Relaxed structures from a DFT study of interstitial O near the interface of amorphous Al2O3 on amorphous InGaZnO4

They can include metastable forms and reference structures, such as a clean host or a free molecule. Learned potentials proposed many of the starting structures, and made any amorphous part.

A periodic cell (Al52Ga20In20O159Zn20, charge -2), relaxed in r2SCAN:
271
Lattice="11 0 0 0 11 0 0 0 25.6374" pbc="T T T"
O 7.571 9.479 0.245
O 0.28 9.899 0.223
Ga 8.283 3.747 0.286
In 2.566 3.94 0.488
Zn 6.847 0.243 0.57
Zn 3.602 0.518 0.684
O 5.721 7.184 0.67
Ga 5.689 5.295 1.093
O 8.963 5.325 1.062
In 10.947 6.119 1.147
In 3.586 7.515 1.071
O 1.385 7.689 1.107
In 9.41 9.075 1.096
O 5.85 3.229 1.173
O 3.83 5.392 1.306
O 3.355 9.742 1.549
O 3.075 2.199 1.618
O 9.044 2.66 1.591
Zn 10.953 2.862 1.621
O 0.401 0.945 1.719
Zn 1.483 9.612 1.816
O 5.609 0.315 2.118
O 0.903 4.435 2.184
Ga 5.822 2.07 2.553
O 9.695 7.491 2.555
O 8.884 10.474 2.639
O 6.413 5.552 2.885
Zn 8.461 5.758 2.926
Ga 10.46 0.277 3.136
O 4.381 7.707 3.1
Ga 2.904 1.986 3.415
In 4.413 9.886 3.399
Zn 8.84 2.811 3.512
O 0.49 9.685 3.516
O 1.149 6.681 3.71
O 7.163 1.92 3.815
O 4.646 2.65 3.891
Zn 5.052 4.67 4.041
Ga 1.358 4.818 3.968
Ga 10.817 7.925 3.98
O 2.982 0.295 4.078
O 9.276 4.516 4.239
Zn 2.97 7.09 4.305
In 6.125 7.359 4.313
O 6.213 9.443 4.343
O 10.08 1.482 4.443
O 1.691 2.934 4.37
In 7.681 10.91 4.438
O 3.235 5.141 4.555
Zn 1.727 10.126 5.023
O 7.984 6.929 5.096
O 3.094 8.791 5.182
Ga 5.757 2.33 5.52
O 6.231 4.136 5.551
Zn 0.104 2.724 5.658
O 0.814 4.776 5.849
O 10.751 8.042 5.782
O 8.95 10.123 5.899
In 8.282 4.984 5.982
O 6.709 0.887 6.096
O 5.142 6.764 6.116
In 2.782 3.916 6.307
O 4.155 2.212 6.554
Zn 0.358 6.418 6.714
In 8.788 8.184 6.758
O 1.018 10.633 6.766
In 4.008 8.234 6.993
Zn 2.781 0.82 7.133
In 9.981 0.341 7.237
O 1.495 2.427 7.172
O 9.756 2.466 7.17
Zn 5.667 5.339 7.426
O 9.491 6.198 7.394
O 4.246 10.339 7.37
O 1.872 7.502 7.604
O 7.476 4.42 7.841
Ga 0.935 9.096 7.831
In 6.442 10.787 7.826
O 3.98 4.437 7.928
O 7.037 8.735 7.858
Ga 4.407 2.682 8.513
O 10.226 8.878 8.51
O 8.397 0.32 8.618
In 8.088 2.538 8.621
O 6.075 1.886 8.667
In 0.287 3.01 8.812
O 3.313 1.149 9.123
Zn 8.604 5.525 9.058
O 4.248 8.273 9.112
O 5.929 6.061 9.308
O 1.996 9.681 9.305
Ga 3.903 10.167 9.265
O 10.907 0.944 9.355
Zn 2.278 7.544 9.609
O 9.512 3.822 9.682
In 6.357 8.102 9.75
O 5.673 10.429 9.902
Zn 1.618 0.419 10.07
O 1.626 3.89 10.088
O 8.387 7.073 10.235
Ga 10.051 7.979 10.2
O 4.546 3.405 10.332
Ga 4.762 5.255 10.457
O 0.55 6.964 10.487
Zn 6.057 1.367 10.602
In 9.376 0.174 10.652
O 7.977 1.767 10.759
O 3.221 6.367 10.806
Ga 2.893 2.974 11.133
O 9.876 9.328 11.471
O 2.079 1.41 11.617
In 9.247 3.134 11.761
In 1.365 5.432 11.782
O 3.267 9.385 11.79
O 5.769 8.558 11.927
Ga 4.191 7.535 11.98
O 5.443 5.962 12.078
Zn 7.565 6.311 12.091
O 5.108 1.263 12.248
Zn 4.884 10.372 12.317
O 7.924 4.52 12.438
O 10.144 1.205 12.461
O 2.938 4.172 12.488
O 10.826 4.222 12.455
Ga 0.935 1.298 13.032
O 8.043 7.942 13.001
Ga 2.244 9.099 13.341
Ga 9.788 8.508 13.37
Zn 4.379 4.88 13.479
O 3.29 7.417 13.53
O 0.649 8.165 13.575
Ga 5.919 1.96 13.714
O 7.777 2.109 13.837
Ga 6.547 8.536 13.778
O 1.469 10.781 13.866
O 5.83 3.753 14.039
Al 7.672 4.043 14.132
O 6.169 10.299 14.053
Al 0.015 4.173 14.237
O 1.288 5.434 14.24
O 9.839 6.58 14.245
O 0.811 2.545 14.322
O 9.552 9.844 14.684
In 9.283 0.965 14.816
O 9.361 3.798 14.867
Al 0.52 6.954 14.954
O 7.38 5.569 15.083
O 3.148 9.35 15.078
O 5.676 7.671 15.218
O 4.097 5.748 15.29
Al 3.657 7.608 15.344
O 5.263 1.47 15.419
Al 1.93 10.514 15.59
Al 6.146 10.968 15.694
O 2.977 3.439 15.756
Al 8.888 6.496 15.801
Al 2.377 5.138 15.857
Al 5.776 5.769 15.862
O 2.029 6.992 15.982
Al 1.332 2.532 16.081
O 8.169 8.197 16.212
O 7.796 0.297 16.26
O 2.255 1.051 16.279
O 0.5 4.205 16.258
Al 4.517 2.836 16.379
O 10.466 7.356 16.414
Al 9.848 9.028 16.369
O 0.505 9.842 16.399
O 10.448 1.824 16.469
Al 9.721 3.544 16.688
O 5.667 4.154 16.769
O 5.553 9.773 16.803
Al 6.55 8.226 16.907
O 7.982 2.846 17.233
O 8.887 5.173 17.15
O 4.011 7.734 17.279
O 6.518 6.427 17.419
Al 7.231 4.422 17.559
O 2.49 5.203 17.715
Al 7.855 1.197 17.782
Al 4.213 9.355 17.847
O 2.776 10.256 17.757
O 4.257 2.023 17.924
Al 2.638 1.115 18.129
O 1.479 2.561 18.054
Al 2.636 6.911 18.093
Al 1.044 9.668 18.064
O 10.082 9.188 18.418
O 10.239 3.503 18.513
Al 1.115 4.333 18.477
O 6.438 0.577 18.646
O 1.347 8.035 18.559
Al 10.845 1.812 18.685
O 6.776 8.561 18.698
O 9.265 0.869 18.792
O 0.822 0.224 18.872
O 0.109 5.756 18.876
Al 9.421 5.079 19.139
Al 7.178 6.821 19.114
Al 10.656 7.467 19.099
O 7.425 4.789 19.298
O 8.92 6.869 19.277
Al 5.093 1.582 19.453
O 4.553 9.396 19.633
Al 9.453 10.335 19.636
O 3.415 6.78 19.792
Al 6.368 10.009 19.778
O 3.322 0.963 19.889
O 1.866 4.231 20.234
O 5.976 2.853 20.437
O 5.935 6.445 20.35
O 0.405 1.925 20.484
O 7.973 10.209 20.513
Al 0.946 0.216 20.734
Al 6.143 4.676 20.747
Al 4.783 7.786 20.67
O 2.071 9.796 20.843
O 5.549 0.411 20.879
O 9.718 4.754 20.889
Al 2.906 5.508 20.894
O 0.042 7.559 20.885
Al 3.746 10.54 20.91
O 10.422 10.367 21.073
Al 1.288 3.058 21.422
O 6.15 8.822 21.463
O 4.329 4.63 21.577
Al 10.98 5.868 21.676
Al 1.622 8.177 21.681
Al 6.576 1.712 21.796
O 1.754 6.284 22.009
O 3.574 8.178 21.976
Al 7.561 9.633 22.123
O 8.257 2.359 22.23
O 7.181 4.878 22.28
Al 8.878 4.216 22.353
O 2.663 2.487 22.486
O 0.983 0.444 22.558
O 0.376 3.972 22.593
O 3.836 10.936 22.728
Al 4.11 3.437 22.876
Al 10.585 10.229 22.862
O 6.97 0.125 22.999
O 9.778 5.984 23.034
O 9.025 9.094 22.991
O 5.597 2.486 23.088
O 0.726 8.818 23.243
Al 2.456 0.88 23.302
O 5.018 6.427 23.645
Al 4.128 7.89 23.601
Al 6.577 5.76 23.698
Al 5.324 10.814 23.682
Al 8.692 1.73 23.846
Al 9.27 7.479 23.752
O 9.976 0.529 24.183
O 9.299 3.559 24.191
O 7.575 7.166 24.194
O 5.346 9.119 24.242
Al 0.095 3.927 24.292
O 4.037 3.514 24.658
O 2.817 8.033 24.742
O 2.164 0.546 24.971
Al 5.695 2.684 24.978
Al 1.034 8.375 24.985
O 5.162 0.846 25.122
O 7.48 1.961 25.147
O 6.681 4.603 25.084
O 0.99 5.133 25.196
O 10.243 7.663 25.234
Al 6.552 8.221 25.199
O 0.561 2.569 25.325
Al 0.447 0.733 25.486

A periodic cell (Al52Ga20In20O159Zn20, charge -2), relaxed in r2SCAN:
271
Lattice="11 0 0 0 11 0 0 0 25.6374" pbc="T T T"
O 7.575 9.467 0.243
O 0.298 9.913 0.247
Ga 8.302 3.77 0.32
In 2.562 3.963 0.471
Zn 6.935 0.246 0.675
Zn 3.547 0.56 0.71
O 5.73 7.169 0.671
Ga 5.691 5.283 1.088
O 8.954 5.344 1.131
In 3.593 7.511 1.068
O 1.406 7.71 1.125
In 9.421 9.09 1.082
O 5.816 3.215 1.167
In 10.943 6.156 1.206
O 3.834 5.388 1.29
O 3.055 2.241 1.634
O 9.089 2.673 1.593
O 3.345 9.797 1.562
O 0.394 0.979 1.747
Zn 10.998 2.907 1.651
Zn 1.472 9.612 1.866
O 0.907 4.499 2.215
O 5.792 0.293 2.318
O 8.809 10.601 2.479
Ga 5.797 2.119 2.581
O 9.685 7.556 2.573
O 6.393 5.515 2.864
Zn 8.466 5.833 3.013
Ga 10.386 0.296 3.114
O 4.327 7.686 3.063
Ga 2.827 2.084 3.436
In 4.309 9.898 3.438
Zn 8.852 2.873 3.497
O 0.414 9.725 3.524
O 1.093 6.77 3.703
O 7.177 2.057 3.796
O 4.594 2.694 3.892
Zn 4.982 4.708 4.006
Ga 1.326 4.938 4.011
O 2.906 0.391 4.055
Ga 10.745 7.977 4.061
In 6.067 7.325 4.249
In 7.409 10.929 4.169
O 9.376 4.511 4.296
Zn 2.909 7.161 4.307
O 1.622 3.063 4.378
O 6.061 9.391 4.42
O 10.106 1.477 4.492
O 3.204 5.222 4.58
O 7.968 6.888 4.92
O 3.075 8.925 5.041
Zn 1.672 10.232 5.017
Ga 5.666 2.418 5.54
O 6.172 4.208 5.522
O 8.804 10.076 5.501
Zn 0.045 3.054 5.628
O 6.558 0.895 5.948
O 0.825 4.987 5.947
O 10.669 8.085 5.857
In 8.233 4.991 5.967
O 5.113 6.833 6.093
In 2.741 4.066 6.388
In 9.801 0.569 6.518
O 4.096 2.34 6.594
In 8.689 8.262 6.659
O 0.866 10.797 6.683
In 4.025 8.395 6.867
O 9.665 2.668 7.015
Zn 2.679 0.96 7.135
O 1.429 2.543 7.128
Zn 0.283 6.528 7.084
O 9.289 6.281 7.349
O 4.164 10.464 7.312
Zn 5.601 5.423 7.424
O 1.935 7.845 7.368
In 6.346 10.848 7.713
O 7.359 4.429 7.807
O 6.992 8.819 7.797
Ga 0.838 9.305 7.823
O 3.943 4.526 8.011
O 8.412 0.451 8.138
In 8.043 2.576 8.545
O 10.123 9.104 8.519
Ga 4.362 2.74 8.578
O 6.034 1.912 8.674
In 0.173 3.068 8.727
Zn 8.444 5.552 9.015
O 4.254 8.361 9.011
O 3.273 1.194 9.112
Ga 3.866 10.237 9.223
O 5.845 6.096 9.306
O 0.483 6.721 9.346
Zn 2.358 7.561 9.304
O 1.953 9.783 9.312
O 10.928 1.134 9.475
O 9.403 3.846 9.65
In 6.339 8.106 9.726
O 5.676 10.437 9.839
O 1.587 3.907 9.944
In 9.363 10.906 9.964
Zn 1.602 0.513 10.124
O 8.332 7.158 10.106
Ga 10.142 7.816 10.085
O 4.438 3.442 10.383
Ga 4.628 5.308 10.43
Zn 6.122 1.289 10.587
O 8.087 1.521 10.592
O 3.049 6.507 10.727
Ga 2.755 3.077 11.165
O 9.947 9.398 11.212
In 1.079 5.52 11.308
O 2.112 1.449 11.697
In 9.247 2.903 11.702
O 10.456 6.903 11.789
O 5.867 8.476 11.927
O 3.377 9.406 11.857
Zn 8.558 6.241 11.976
Ga 4.147 7.524 11.996
O 5.184 5.931 12.08
O 5.247 1.23 12.269
O 10.86 4.077 12.286
O 2.681 4.362 12.423
O 8.039 4.486 12.354
Zn 5.049 10.323 12.37
O 10.168 1.232 12.738
Ga 9.978 8.66 12.946
Ga 0.981 1.28 13.121
O 8.333 7.726 13.241
Zn 4.201 4.885 13.44
Ga 2.365 9.167 13.408
O 3.275 7.436 13.597
O 0.711 8.26 13.638
Ga 5.915 2.071 13.724
Ga 6.688 8.358 13.691
O 7.776 2.213 13.848
O 5.814 3.871 14.026
Al 0.103 4.067 14.017
O 6.261 10.129 14.045
O 1.541 10.78 13.98
Al 7.743 4.079 14.05
O 0.988 2.595 14.365
O 1.19 5.38 14.387
O 9.551 9.86 14.39
In 9.295 0.972 14.72
O 9.498 3.962 14.831
Al 0.808 6.995 14.86
O 7.447 5.558 15.051
O 5.738 7.588 15.21
O 3.191 9.316 15.184
O 4.072 5.705 15.332
O 5.301 1.431 15.392
Al 3.728 7.566 15.386
O 10.214 7.172 15.579
Al 6.182 10.898 15.631
Al 1.925 10.418 15.731
O 3.006 3.386 15.848
Al 5.787 5.641 15.792
Al 9.805 8.942 15.876
Al 2.357 5.07 15.975
Al 1.337 2.493 16.147
Al 8.647 6.441 16.058
O 2.065 6.987 16.075
O 7.839 0.235 16.194
O 8.196 8.215 16.333
O 2.202 0.987 16.364
O 10.457 1.827 16.357
Al 4.531 2.744 16.428
O 0.398 9.646 16.405
O 0.607 4.166 16.544
Al 9.793 3.526 16.682
O 5.697 4.079 16.782
O 5.55 9.761 16.802
Al 6.498 8.191 16.921
O 8.021 2.766 17.192
O 8.898 5.102 17.222
O 4.104 7.682 17.326
O 6.647 6.361 17.358
Al 7.247 4.289 17.613
Al 7.907 1.107 17.742
O 2.68 10.126 17.729
O 2.567 5.179 17.807
Al 4.194 9.34 17.844
O 4.26 1.899 17.948
Al 0.907 9.54 18.132
Al 2.592 1.019 18.198
O 1.478 2.481 18.169
Al 2.71 6.878 18.17
Al 1.111 4.298 18.442
O 10.188 3.413 18.572
O 1.354 7.918 18.605
O 6.49 0.519 18.653
O 6.758 8.487 18.711
O 10.177 9.051 18.684
O 9.304 0.776 18.778
Al 10.857 1.773 18.81
O 0.826 0.154 18.921
O 0.073 5.702 18.88
Al 7.189 6.763 19.131
Al 9.429 4.987 19.228
O 7.426 4.688 19.334
Al 10.672 7.388 19.301
O 8.914 6.778 19.37
Al 5.11 1.486 19.475
O 4.553 9.354 19.631
Al 9.468 10.279 19.708
Al 6.383 9.95 19.787
O 3.324 0.856 19.923
O 3.444 6.751 19.86
O 1.843 4.23 20.276
O 5.938 6.371 20.339
O 5.967 2.774 20.468
O 7.972 10.168 20.547
O 0.411 1.869 20.57
Al 4.816 7.74 20.688
Al 0.955 0.152 20.794
Al 6.133 4.605 20.766
O 5.561 0.331 20.892
Al 2.929 5.464 20.938
O 2.056 9.723 20.892
O 9.751 4.677 20.975
O 0.073 7.436 21.035
Al 3.751 10.438 20.968
O 10.407 10.364 21.159
Al 1.319 3.027 21.451
O 6.182 8.746 21.463
O 4.352 4.568 21.59
Al 6.577 1.634 21.825
Al 0.059 5.743 21.819
Al 1.652 8.124 21.768
O 3.621 8.209 21.995
O 1.846 6.251 22.11
Al 7.563 9.585 22.156
O 8.245 2.314 22.267
O 7.167 4.837 22.3
Al 8.837 4.159 22.393
O 2.693 2.435 22.485
O 1.006 0.392 22.612
O 0.481 3.985 22.649
O 3.862 10.907 22.782
Al 4.132 3.379 22.891
Al 10.591 10.205 22.927
O 6.967 0.079 23.03
O 9.033 9.057 23.032
O 5.6 2.402 23.126
O 9.809 5.911 23.132
Al 2.476 0.852 23.329
O 0.737 8.792 23.293
O 5.018 6.397 23.639
Al 4.152 7.875 23.619
Al 6.578 5.739 23.714
Al 9.291 7.44 23.784
Al 5.337 10.798 23.762
Al 8.692 1.706 23.89
O 9.981 0.519 24.226
O 9.303 3.53 24.203
O 7.585 7.138 24.2
Al 0.085 3.96 24.329
O 5.368 9.09 24.257
O 4.047 3.482 24.665
O 2.838 8.034 24.755
O 2.158 0.572 24.998
Al 5.699 2.638 25.014
Al 1.053 8.376 25.025
O 6.704 4.59 25.102
O 5.18 0.804 25.228
O 7.488 1.94 25.19
O 0.975 5.167 25.232
Al 6.574 8.201 25.212
O 0.569 2.595 25.347
O 10.254 7.662 25.266
Al 0.444 0.754 25.519

A periodic cell (Al52Ga20In20O159Zn20), relaxed in r2SCAN:
271
Lattice="11 0 0 0 11 0 0 0 25.6374" pbc="T T T"
O 7.569 9.483 0.222
O 0.277 9.92 0.245
Ga 8.302 3.761 0.31
In 2.57 3.946 0.497
Zn 6.936 0.255 0.666
Zn 3.543 0.541 0.671
O 5.71 7.197 0.682
In 9.408 9.088 1.047
Ga 5.69 5.304 1.077
O 8.966 5.335 1.107
In 3.573 7.512 1.08
O 1.385 7.721 1.139
O 5.838 3.228 1.176
In 10.947 6.143 1.167
O 3.835 5.386 1.317
O 9.083 2.666 1.606
Zn 10.988 2.896 1.638
O 3.341 9.82 1.602
O 0.409 0.972 1.741
O 3.083 2.197 1.651
Zn 1.464 9.642 1.843
O 0.931 4.473 2.188
O 5.833 0.286 2.353
O 9.648 7.548 2.539
O 8.802 10.599 2.46
Ga 5.798 2.118 2.574
O 6.384 5.544 2.871
Zn 8.446 5.818 2.965
Ga 10.375 0.298 3.088
O 4.274 7.692 3.095
Ga 2.84 2.012 3.446
Zn 8.859 2.872 3.506
O 0.41 9.729 3.51
In 4.261 9.871 3.499
O 1.046 6.706 3.735
O 7.159 2.097 3.83
O 4.594 2.672 3.9
Zn 4.981 4.683 3.976
Ga 1.331 4.86 3.987
Ga 10.736 7.983 3.977
In 7.37 10.909 4.109
O 2.904 0.354 4.188
O 9.367 4.544 4.256
Zn 2.868 7.108 4.292
In 6.019 7.31 4.283
O 1.625 2.994 4.366
O 6.023 9.373 4.449
O 10.105 1.461 4.489
O 3.203 5.173 4.586
O 7.921 6.874 4.98
Zn 1.596 10.176 5.07
O 2.953 8.822 5.152
Ga 5.731 2.415 5.499
O 6.172 4.229 5.543
O 8.757 10.041 5.454
Zn 0.148 2.928 5.681
O 10.648 8.124 5.782
O 6.581 0.871 5.93
O 0.86 4.892 5.926
In 8.29 4.972 5.959
O 5.046 6.812 6.118
In 2.806 4.052 6.415
In 9.757 0.523 6.464
O 4.165 2.343 6.61
In 8.65 8.214 6.565
Zn 0.286 6.529 6.741
O 0.795 10.723 6.758
O 9.757 2.602 7.048
In 3.867 8.271 6.958
Zn 2.767 0.908 7.114
O 1.529 2.504 7.195
Zn 5.682 5.377 7.342
O 4.143 10.375 7.328
O 9.399 6.288 7.36
O 1.718 7.671 7.631
In 6.356 10.801 7.659
O 7.464 4.407 7.798
O 7.035 8.792 7.766
Ga 0.772 9.276 7.938
O 8.448 0.392 8.131
O 4.021 4.515 8.084
In 8.113 2.535 8.523
O 6.102 1.855 8.644
Ga 4.432 2.674 8.56
O 10.113 9.021 8.745
In 0.255 3.013 8.808
Zn 8.591 5.523 9.017
O 3.347 1.134 9.125
O 4.205 8.289 9.06
O 5.953 6.101 9.223
Ga 3.883 10.173 9.251
O 1.949 9.739 9.359
O 10.967 1.117 9.624
Zn 2.189 7.59 9.597
In 6.347 8.128 9.639
O 9.458 3.8 9.671
O 5.727 10.355 9.794
O 1.679 3.878 10.037
In 9.393 10.855 9.962
Zn 1.68 0.497 10.133
Ga 4.617 5.262 10.168
O 8.32 7.059 10.238
O 4.553 3.391 10.364
O 0.456 6.863 10.415
Ga 9.985 7.909 10.356
Zn 6.149 1.226 10.538
O 8.102 1.451 10.573
O 3.163 6.375 10.715
Ga 2.924 3.005 11.187
O 9.853 9.431 11.429
In 1.188 5.276 11.622
O 2.253 1.391 11.708
In 9.164 2.794 11.728
O 3.431 9.367 11.724
Zn 7.356 6.067 11.815
O 5.375 5.837 11.891
Ga 4.266 7.459 11.868
O 5.924 8.44 11.928
O 5.252 1.161 12.199
O 0.003 3.416 12.343
Zn 5.085 10.271 12.311
O 8.123 4.449 12.39
O 2.815 4.204 12.555
O 10.181 0.801 12.796
Ga 0.926 1.476 12.946
O 7.989 7.429 13.124
Ga 10.548 9.857 13.162
Ga 2.432 9.089 13.274
Zn 4.368 4.87 13.414
O 0.702 8.337 13.374
O 3.432 7.4 13.467
O 0.515 5.595 13.597
Ga 5.944 1.951 13.668
O 7.819 2.115 13.745
Ga 6.593 8.388 13.821
O 1.379 10.733 13.773
O 5.854 3.746 13.922
O 9.105 7.051 13.976
Al 0.053 3.988 14.139
Al 7.703 4.022 14.061
O 6.239 10.159 14.074
O 0.944 2.47 14.417
Al 0.571 7.026 14.588
O 9.539 9.966 14.689
O 9.405 3.781 14.846
In 9.289 1.085 14.911
O 3.137 9.306 15.05
O 7.346 5.46 15.11
O 4.117 5.676 15.31
Al 3.657 7.524 15.307
O 5.687 7.6 15.286
O 5.301 1.427 15.365
Al 1.907 10.476 15.546
O 1.995 6.781 15.584
Al 8.753 6.496 15.727
Al 6.166 10.909 15.684
O 3.055 3.409 15.838
Al 5.767 5.706 15.907
O 10.416 7.246 15.9
O 0.649 4.287 16.038
Al 2.44 5.08 16.037
Al 1.415 2.534 16.129
Al 9.864 8.942 16.151
O 7.783 0.335 16.263
O 2.241 0.989 16.29
O 8.18 8.198 16.269
Al 4.583 2.756 16.406
O 0.519 9.711 16.354
O 10.519 1.905 16.538
Al 9.786 3.626 16.683
O 5.704 4.09 16.802
O 5.546 9.728 16.814
Al 6.562 8.199 16.948
O 8.921 5.218 17.12
O 8.06 2.855 17.238
O 3.885 7.686 17.268
O 6.533 6.391 17.446
Al 7.283 4.414 17.565
Al 7.863 1.206 17.801
O 2.476 5.25 17.814
O 2.765 10.198 17.763
O 4.281 1.926 17.924
Al 4.199 9.306 17.856
Al 2.636 1.051 18.147
O 1.54 2.6 18.055
Al 1.021 9.622 18.054
Al 2.7 6.897 18.339
O 10.318 3.56 18.494
O 10.152 9.132 18.469
Al 10.863 1.817 18.621
Al 1.149 4.331 18.647
O 1.355 7.987 18.569
O 6.464 0.558 18.664
O 6.784 8.526 18.722
O 0.853 0.229 18.82
O 9.295 0.854 18.77
O 0.129 5.774 18.937
Al 9.448 5.086 19.204
Al 7.203 6.796 19.153
Al 10.678 7.473 19.246
O 7.48 4.766 19.312
O 8.941 6.864 19.35
Al 5.101 1.537 19.479
O 4.566 9.349 19.644
Al 9.469 10.32 19.629
Al 6.385 9.988 19.792
O 3.321 0.924 19.912
O 3.46 6.749 19.934
O 1.897 4.244 20.335
O 0.435 1.939 20.436
O 5.958 6.408 20.375
O 5.986 2.821 20.46
O 7.993 10.202 20.517
Al 0.972 0.222 20.701
Al 4.846 7.777 20.749
Al 6.167 4.64 20.778
O 5.557 0.37 20.891
O 9.759 4.725 20.937
O 2.072 9.78 20.853
Al 3.758 10.496 20.946
O 0.089 7.526 20.989
Al 2.949 5.488 21.053
O 10.448 10.371 21.058
Al 1.295 3.012 21.47
O 6.199 8.796 21.479
O 4.377 4.595 21.646
Al 6.593 1.674 21.82
Al 0.034 5.819 21.778
Al 1.654 8.192 21.759
O 3.607 8.233 22.013
O 1.803 6.295 22.13
Al 7.592 9.633 22.139
O 8.264 2.35 22.254
O 7.191 4.861 22.306
Al 8.878 4.202 22.387
O 0.989 0.489 22.523
O 2.687 2.471 22.505
O 0.424 3.981 22.63
O 3.86 10.937 22.766
Al 4.139 3.384 22.917
Al 10.607 10.252 22.853
O 6.986 0.115 23.019
O 9.062 9.093 22.992
O 5.607 2.411 23.132
O 9.787 5.958 23.084
Al 2.461 0.865 23.301
O 0.767 8.874 23.276
O 5.028 6.448 23.645
Al 4.14 7.914 23.64
Al 6.583 5.764 23.712
Al 5.345 10.834 23.742
Al 9.278 7.476 23.76
Al 8.7 1.728 23.872
O 9.998 0.54 24.189
O 9.313 3.553 24.212
O 7.582 7.172 24.2
Al 0.102 3.945 24.325
O 5.351 9.131 24.263
O 4.056 3.484 24.689
O 2.824 8.053 24.774
O 2.141 0.54 24.963
Al 5.71 2.652 25.022
Al 1.041 8.404 25.011
O 6.696 4.614 25.105
O 5.193 0.816 25.233
O 7.5 1.961 25.184
O 0.995 5.157 25.218
O 10.267 7.67 25.23
Al 6.551 8.222 25.205
O 0.587 2.587 25.347
Al 0.437 0.752 25.501
